Relaxed surfaces of Ni3GeBi (P-6m2)

Miller indices refer to the conventional cell with roughly a = 4.0 Å, c = 5.3 Å. A slab's termination, or an adsorbate's site, needn't be the most stable one. Unless it was free, the lattice is the bulk crystal's, which may come from another functional.

A (0001) slab (2 Bi, 2 Ge and 6 Ni atoms), relaxed in RPBE with the first 5 atoms held:
10
Lattice="4.0504 0 0 -2.0252 3.5078 0 0 0 24.0409" pbc="T T F"
Ni 0 0 9.804
Bi 2.025 1.169 11.282
Ni 0 0 12.759
Ni 2.025 1.169 14.046
Ge 0 2.339 14.046
Ni 0 0 7.405
Ge 0 2.339 7.905
Ni 2.025 1.169 8.504
Ni 0 0 15.262
Bi 2.025 1.169 16.749

A (0001) slab (2 Bi, 2 Ge and 6 Ni atoms), relaxed in RPBE with the first 6 atoms held:
10
Lattice="4.0504 0 0 -2.0252 3.5078 0 0 0 24.0409" pbc="T T F"
Ni 0 0 6.155
Ge 0 2.339 6.655
Ni 2.025 1.169 7.254
Ni 0 0 8.554
Bi 2.025 1.169 10.032
Ni 0 0 11.509
Ni 2.025 1.169 12.83
Ge 0 2.339 12.939
Ni 0 0 14.038
Bi 2.025 1.169 15.543

A (0001) slab (2 Bi, 2 Ge and 6 Ni atoms), relaxed in RPBE with the first 6 atoms held:
10
Lattice="4.0504 0 0 -2.0252 3.5078 0 0 0 24.0409" pbc="T T F"
Bi 2.025 1.169 6.042
Ni 0 0 7.529
Ni 2.025 1.169 8.745
Ge 0 2.339 8.745
Ni 0 0 10.032
Bi 2.025 1.169 11.509
Ni 0 0 12.818
Ni 2.025 1.169 14.228
Ge 0 2.339 14.839
Ni 0 0 15.262

A (0001) slab with H added as an adsorbate (6 Bi, 6 Ge, 1 H and 18 Ni atoms), relaxed in RPBE with the first 18 atoms held:
31
Lattice="0 7.0155 0 -6.0756 3.5078 0 0 0 24.0409" pbc="T T F"
Bi -2.025 1.169 6.042
Bi -4.05 4.677 6.042
Bi 0 4.677 6.042
Ni 0 0 7.529
Ni -2.025 3.508 7.529
Ni -4.05 7.016 7.529
Ni -2.025 1.169 8.745
Ge -4.05 2.339 8.745
Ge 0 2.339 8.745
Ni -4.05 4.677 8.745
Ni 0 4.677 8.745
Ge -2.025 5.846 8.745
Ni 0 0 10.032
Ni -2.025 3.508 10.032
Ni -4.05 7.016 10.032
Bi -2.025 1.169 11.509
Bi -4.05 4.677 11.509
Bi 0 4.677 11.509
Ni -2.025 3.508 12.799
Ni -4.05 7.015 12.799
Ni 0 7.014 12.871
Ni -2.023 1.171 14.223
Ni -4.053 4.679 14.223
Ni 0 4.682 14.223
Ge -4.067 2.35 14.827
Ge 0 2.324 14.829
Ge -2.009 5.858 14.827
Ni -2.026 3.51 15.237
Ni -4.05 7.018 15.237
Ni 0 0.004 15.352
H 0 0.028 16.843
